Relaxed point defects in Hf3SiO8 (I-42m)

Each is one defect in a periodic cell, named by the atoms that it adds and removes. Nearby atoms may have rearranged, and its site needn't be the most stable one. Unless it was free, the lattice is the bulk crystal's, which may come from another functional.

Nb in place of one Hf atom (Hf23NbO64Si8, charge -1, atomic moments summing to 1.8 μB), loosely relaxed in r2SCAN:
96
Lattice="-9.8687 0 0 0 -9.8687 0 -4.9343 -4.9343 10.4054" pbc="T T T"
Si -2.476 -7.412 -0.001
Hf -9.865 -4.928 0.004
Hf -4.926 -4.925 0.008
Hf -4.941 -0.006 0.008
Hf -0.006 -0.002 0.004
O -1.531 -8.453 0.884
O -6.39 -8.393 0.863
O -3.48 -6.407 0.864
O -8.339 -6.346 0.883
O -6.374 -3.459 0.852
O -1.452 -3.444 0.857
O -8.419 -1.486 0.857
O -3.496 -1.473 0.852
O -8.908 -8.979 1.597
O -0.961 -5.821 1.597
O -4.018 -8.94 1.69
O -5.852 -5.859 1.69
O -8.922 -3.987 1.677
O -3.979 -3.994 1.683
O -5.891 -0.937 1.683
O -0.948 -0.945 1.677
Hf -7.434 -9.85 2.593
Hf -2.452 -9.837 2.6
Nb -9.871 -7.4 2.599
Hf -4.936 -7.401 2.607
Hf -7.42 -4.965 2.601
Hf -2.437 -4.951 2.592
Hf -9.871 -2.467 2.591
Hf -4.935 -2.466 2.598
O -8.328 -11.418 3.506
O -3.405 -11.381 3.513
O -6.457 -8.349 3.519
O -3.412 -6.455 3.519
O -11.411 -3.386 3.506
O -6.463 -3.424 3.512
O -11.449 -8.365 3.6
O -8.29 -6.439 3.599
O -10.86 -10.884 4.333
O -5.927 -10.897 4.344
O -8.817 -8.931 4.312
O -3.956 -8.852 4.338
O -5.912 -5.952 4.339
O -10.921 -5.872 4.313
O -8.877 -3.92 4.333
O -3.942 -3.907 4.344
Si -9.856 -9.878 5.198
Si -4.937 -9.875 5.202
Hf -7.397 -7.405 5.193
Hf -2.472 -7.398 5.194
Si -9.881 -4.925 5.197
Si -4.931 -4.929 5.202
Hf -7.393 -2.474 5.189
Hf -2.476 -2.46 5.189
O -8.864 -10.889 6.077
O -3.922 -10.863 6.077
O -10.844 -8.866 6.082
O -5.939 -8.879 6.082
O -8.894 -5.938 6.081
O -3.93 -5.925 6.083
O -10.874 -3.916 6.077
O -5.947 -3.941 6.077
O -11.399 -11.395 6.883
O -6.462 -11.406 6.884
O -8.337 -8.343 6.875
O -3.399 -8.335 6.883
O -11.399 -6.461 6.876
O -6.47 -6.468 6.884
O -8.338 -3.409 6.882
O -3.407 -3.397 6.884
Hf -9.867 -12.336 7.803
Hf -4.934 -12.335 7.814
Hf -12.332 -9.865 7.805
Hf -7.396 -9.872 7.797
Hf -9.867 -7.401 7.791
Hf -4.934 -7.4 7.801
Hf -12.338 -4.931 7.797
Hf -7.405 -4.937 7.806
O -10.811 -13.866 8.719
O -5.876 -13.866 8.725
O -13.862 -10.803 8.725
O -8.927 -10.803 8.718
O -10.799 -8.929 8.718
O -5.868 -8.935 8.717
O -13.869 -5.864 8.717
O -8.939 -5.872 8.716
O -13.341 -13.308 9.52
O -8.422 -13.337 9.525
O -6.399 -11.359 9.52
O -11.315 -11.331 9.524
O -13.327 -8.403 9.52
O -8.398 -8.411 9.524
O -11.342 -6.388 9.525
O -6.412 -6.395 9.519
Si -12.328 -12.321 10.404
Si -12.331 -7.403 10.4
Si -7.408 -7.397 10.399

Nb in place of one Hf atom (Hf23NbO64Si8, charge -3), loosely relaxed in r2SCAN:
96
Lattice="-9.8687 0 0 0 -9.8687 0 -4.9343 -4.9343 10.4054" pbc="T T T"
Hf -9.84 -9.863 0.007
Hf -4.908 -4.947 0.007
Si -2.457 -2.494 0.031
Hf -4.915 -0.061 0
Hf -9.838 -5.251 0.258
O -3.707 -6.606 0.735
O -6.224 -8.377 0.837
O -6.288 -3.4 0.799
O -8.472 -1.559 0.816
O -3.598 -1.578 0.814
O -1.516 -8.44 0.865
O -8.094 -6.415 0.908
O -1.43 -3.347 0.981
O -8.842 -8.999 1.615
O -1.418 -5.84 1.596
O -3.952 -9.033 1.696
O -5.821 -5.813 1.73
O -8.871 -3.994 1.662
O -3.974 -4.03 1.712
O -5.942 -0.919 1.683
O -0.94 -0.879 1.681
Nb -9.822 -7.216 2.154
Hf -4.876 -7.416 2.478
Hf -9.851 -2.468 2.453
Hf -4.959 -2.451 2.539
Hf -7.425 -9.84 2.701
Hf -2.349 -9.743 2.707
Hf -7.479 -5.088 2.662
Hf -2.486 -4.791 2.813
O -8.368 -11.453 3.497
O -3.421 -11.373 3.496
O -6.383 -8.302 3.498
O -11.379 -8.168 3.525
O -3.487 -6.415 3.527
O -6.469 -3.407 3.482
O -8.387 -6.593 3.588
O -11.325 -3.247 3.602
O -5.958 -10.837 4.321
O -3.858 -8.88 4.329
O -8.806 -4.018 4.346
O -10.962 -10.682 4.352
O -8.621 -9.055 4.418
O -6.027 -5.869 4.381
O -11.021 -5.722 4.393
O -3.914 -3.899 4.371
Hf -2.478 -12.229 5.216
Si -9.824 -9.845 5.213
Si -4.921 -9.844 5.167
Hf -7.395 -7.421 5.195
Hf -12.303 -7.343 5.152
Si -9.883 -4.893 5.247
Si -4.952 -4.914 5.205
Hf -7.415 -2.5 5.168
O -10.715 -8.706 6.028
O -8.985 -11.009 6.051
O -3.986 -10.87 6.08
O -5.862 -8.807 6.052
O -8.94 -5.979 6.088
O -3.965 -5.923 6.07
O -5.9 -3.861 6.072
O -10.803 -3.799 6.107
O -6.503 -11.353 6.839
O -11.445 -11.291 6.879
O -8.286 -8.368 6.915
O -3.348 -8.349 6.858
O -6.476 -6.452 6.913
O -11.428 -6.401 6.879
O -8.302 -3.439 6.892
O -3.384 -3.368 6.905
Hf -9.892 -12.304 7.713
Hf -4.992 -12.321 7.748
Hf -9.894 -7.42 7.695
Hf -4.923 -7.443 7.773
Hf -7.357 -9.859 7.911
Hf -12.407 -9.841 7.929
Hf -7.415 -4.96 7.88
Hf -12.355 -4.906 7.864
O -10.755 -13.861 8.696
O -5.815 -13.873 8.711
O -8.942 -10.826 8.68
O -10.752 -8.938 8.683
O -5.828 -8.918 8.729
O -8.954 -5.958 8.705
O -13.892 -5.898 8.713
O -13.881 -10.914 8.778
O -8.344 -13.5 9.501
O -13.193 -13.427 9.545
O -6.515 -11.389 9.457
O -11.275 -11.34 9.468
O -13.216 -8.456 9.454
O -11.383 -6.336 9.516
O -8.3 -8.533 9.581
O -6.463 -6.359 9.559
Si -12.189 -12.39 10.358
Si -7.455 -12.398 10.373
Si -12.321 -7.42 10.367

Nb in place of one Hf atom (Hf23NbO64Si8, charge -2, atomic moments summing to 1 μB), loosely relaxed in r2SCAN:
96
Lattice="-9.8687 0 0 0 -9.8687 0 -4.9343 -4.9343 10.4054" pbc="T T T"
Hf -0.064 -9.865 0.013
Hf -0.018 -4.967 0.014
Hf -4.923 -4.94 0.003
Si -2.507 -2.481 0
Hf -5.005 -0.007 0.003
O -1.663 -8.574 0.798
O -6.531 -8.476 0.837
O -8.286 -6.257 0.821
O -6.457 -3.512 0.841
O -1.548 -3.549 0.83
O -3.429 -6.358 0.85
O -8.421 -1.436 0.852
O -3.497 -1.448 0.858
O -9.045 -8.929 1.617
O -0.901 -5.915 1.615
O -4.107 -8.901 1.67
O -5.826 -5.898 1.668
O -8.98 -3.951 1.671
O -4.016 -3.983 1.694
O -5.906 -0.958 1.687
O -0.97 -0.998 1.673
Hf -7.495 -9.776 2.515
Hf -2.507 -9.825 2.485
Hf -2.379 -4.954 2.52
Hf -7.401 -4.915 2.476
Hf -4.919 -2.439 2.649
Hf -4.918 -7.365 2.719
Hf -9.842 -2.429 2.675
Nb -9.831 -7.379 2.898
O -8.238 -11.406 3.481
O -3.359 -11.347 3.501
O -6.472 -8.362 3.516
O -3.325 -6.439 3.509
O -6.448 -3.46 3.501
O -11.429 -3.373 3.48
O -11.466 -8.458 3.576
O -8.179 -6.331 3.593
O -8.793 -9 4.273
O -3.991 -8.804 4.313
O -5.775 -6.014 4.345
O -10.88 -5.777 4.281
O -8.906 -3.807 4.34
O -10.748 -10.991 4.359
O -5.825 -10.969 4.372
O -3.947 -3.847 4.358
Hf -12.32 -12.321 5.183
Si -9.814 -9.924 5.205
Si -4.903 -9.865 5.196
Hf -12.236 -7.4 5.174
Hf -7.42 -7.389 5.178
Si -9.85 -4.859 5.201
Si -4.881 -4.927 5.204
Hf -7.345 -2.475 5.178
O -8.765 -10.861 6.084
O -3.818 -10.792 6.055
O -10.845 -8.97 6.09
O -5.94 -8.926 6.091
O -3.827 -5.855 6.089
O -8.81 -5.811 6.081
O -5.953 -3.985 6.064
O -10.877 -3.908 6.091
O -11.36 -11.423 6.888
O -6.402 -11.432 6.878
O -8.343 -8.331 6.869
O -3.378 -8.297 6.882
O -11.325 -6.47 6.864
O -6.436 -6.496 6.878
O -8.319 -3.368 6.895
O -3.404 -3.37 6.895
Hf -12.338 -9.886 7.732
Hf -7.391 -9.903 7.727
Hf -12.366 -4.976 7.728
Hf -7.432 -4.974 7.733
Hf -9.86 -7.441 7.834
Hf -4.936 -7.442 7.833
Hf -9.87 -12.373 7.858
Hf -4.933 -12.376 7.87
O -10.877 -13.905 8.714
O -5.93 -13.908 8.707
O -13.861 -10.787 8.7
O -8.917 -10.783 8.705
O -10.841 -8.96 8.723
O -5.906 -8.973 8.716
O -13.886 -5.852 8.71
O -8.954 -5.859 8.715
O -13.442 -13.258 9.522
O -8.54 -13.277 9.512
O -11.276 -11.401 9.51
O -6.382 -11.422 9.512
O -13.406 -8.365 9.52
O -8.482 -8.366 9.524
O -6.412 -6.453 9.53
O -11.352 -6.432 9.524
Si -7.449 -12.363 10.379
Si -12.364 -12.318 10.378
Si -12.377 -7.403 10.4

Nb in place of one Hf atom (Hf23NbO64Si8, atomic moments summing to 0.9 μB), loosely relaxed in r2SCAN:
96
Lattice="-9.8687 0 0 0 -9.8687 0 -4.9343 -4.9343 10.4054" pbc="T T T"
Si -7.404 -2.456 0.001
Si -2.466 -2.468 0
O -1.521 -8.455 0.867
O -6.406 -8.398 0.87
O -3.462 -6.394 0.871
O -8.347 -6.337 0.866
O -6.404 -3.468 0.867
O -1.467 -3.48 0.868
O -3.465 -1.456 0.867
O -8.402 -1.443 0.869
O -8.936 -8.92 1.678
O -4.017 -8.934 1.679
O -5.854 -5.86 1.679
O -0.933 -5.874 1.68
O -8.936 -3.987 1.677
O -3.992 -3.988 1.679
O -5.878 -0.938 1.679
O -0.933 -0.939 1.678
Hf -7.406 -9.872 2.618
Hf -2.475 -9.866 2.58
Nb -9.873 -7.399 2.593
Hf -4.939 -7.4 2.593
Hf -7.404 -4.938 2.581
Hf -2.47 -4.931 2.617
Hf -9.874 -2.466 2.6
Hf -4.939 -2.465 2.598
O -8.333 -11.423 3.517
O -3.409 -11.395 3.516
O -11.393 -8.329 3.516
O -6.456 -8.339 3.519
O -8.345 -6.48 3.515
O -3.414 -6.471 3.518
O -11.406 -3.386 3.518
O -6.46 -3.414 3.516
O -10.873 -10.864 4.325
O -5.941 -10.871 4.328
O -8.808 -8.931 4.331
O -3.913 -8.874 4.328
O -10.93 -5.881 4.33
O -5.954 -5.938 4.327
O -8.864 -3.947 4.325
O -3.927 -3.942 4.328
Hf -2.473 -12.329 5.2
Si -9.856 -9.881 5.203
Si -4.929 -9.87 5.195
Hf -7.402 -7.416 5.202
Hf -2.467 -7.393 5.202
Si -9.882 -4.929 5.202
Si -4.94 -4.94 5.195
Hf -7.397 -2.48 5.2
O -8.876 -10.9 6.082
O -3.935 -10.877 6.073
O -10.853 -8.856 6.06
O -5.927 -8.865 6.07
O -8.886 -5.956 6.06
O -3.943 -5.947 6.071
O -10.864 -3.912 6.081
O -5.935 -3.935 6.073
O -11.399 -11.391 6.878
O -6.465 -11.404 6.884
O -8.337 -8.349 6.88
O -3.397 -8.338 6.883
O -11.4 -6.46 6.88
O -6.472 -6.47 6.884
O -8.338 -3.418 6.877
O -3.404 -3.405 6.884
Hf -9.864 -12.334 7.802
Hf -4.93 -12.334 7.806
Hf -12.332 -9.867 7.802
Hf -7.394 -9.872 7.802
Hf -9.864 -7.399 7.796
Hf -4.931 -7.399 7.801
Hf -12.335 -4.932 7.802
Hf -7.4 -4.937 7.803
O -10.815 -13.862 8.723
O -5.877 -13.863 8.721
O -13.86 -10.8 8.721
O -8.922 -10.802 8.722
O -10.804 -8.928 8.717
O -5.868 -8.934 8.719
O -13.868 -5.861 8.718
O -8.934 -5.868 8.716
O -13.352 -13.314 9.542
O -8.425 -13.327 9.521
O -11.313 -11.334 9.519
O -6.388 -11.346 9.541
O -13.345 -8.389 9.532
O -8.407 -8.397 9.529
O -11.333 -6.395 9.528
O -6.394 -6.403 9.531
Hf -4.945 -14.797 10.399
Si -12.327 -12.318 10.4
Si -7.41 -12.343 10.401
Hf -14.794 -9.865 10.4
Hf -9.86 -9.861 10.403
Hf -9.877 -4.932 10.402
